Relaxed crystal structures

FeNi15Sb4 (P4/mmm), relaxed in r2SCAN:
{"group": "P4/mmm", "cell": {"a": 3.67, "c": 18.18}, "sites": [["Fe", "1a", 0, 0, 0], ["Ni", "1c", 0.5, 0.5, 0], ["Ni", "2e", 0, 0.5, 0.5], ["Ni", "2h", 0.5, 0.5, 0.1953], ["Ni", "2h", 0.5, 0.5, 0.3983], ["Ni", "4i", 0, 0.5, 0.0907], ["Ni", "4i", 0, 0.5, 0.2962], ["Sb", "2g", 0, 0, 0.1929], ["Sb", "2g", 0, 0, 0.3976]]}

FeNi15Sb4 (P21/m), relaxed in r2SCAN:
{"group": "P2_1/m", "cell": {"a": 4.441, "b": 5.216, "c": 21.107, "beta": 89.91}, "sites": [["Fe", "2e", 0.669, 0.25, 0.0462], ["Ni", "2e", 0.6818, 0.75, 0.0467], ["Ni", "4f", 0.1657, 0.0084, 0.046], ["Sb", "2e", 0.3239, 0.75, 0.1456], ["Ni", "2e", 0.3198, 0.25, 0.1434], ["Ni", "4f", 0.8274, 0.0047, 0.143], ["Sb", "2e", 0.6811, 0.25, 0.2459], ["Ni", "2e", 0.6883, 0.75, 0.2461], ["Ni", "4f", 0.1757, 0.9996, 0.2462], ["Sb", "2e", 0.3212, 0.75, 0.3476], ["Ni", "2e", 0.315, 0.25, 0.3477], ["Ni", "4f", 0.8262, 0.0012, 0.3477], ["Sb", "2e", 0.6799, 0.25, 0.4492], ["Ni", "2e", 0.6862, 0.75, 0.4493], ["Ni", "4f", 0.1747, 0.9988, 0.4492]]}
